Relaxed crystal structures

Sc2FeCo (I4/mmm), relaxed in r2SCAN:
{"group": "I4/mmm", "cell": {"a": 4.417, "c": 6.602}, "sites": [["Sc", "4d", 0, 0.5, 0.25], ["Fe", "2a", 0, 0, 0], ["Co", "2b", 0, 0, 0.5]]}
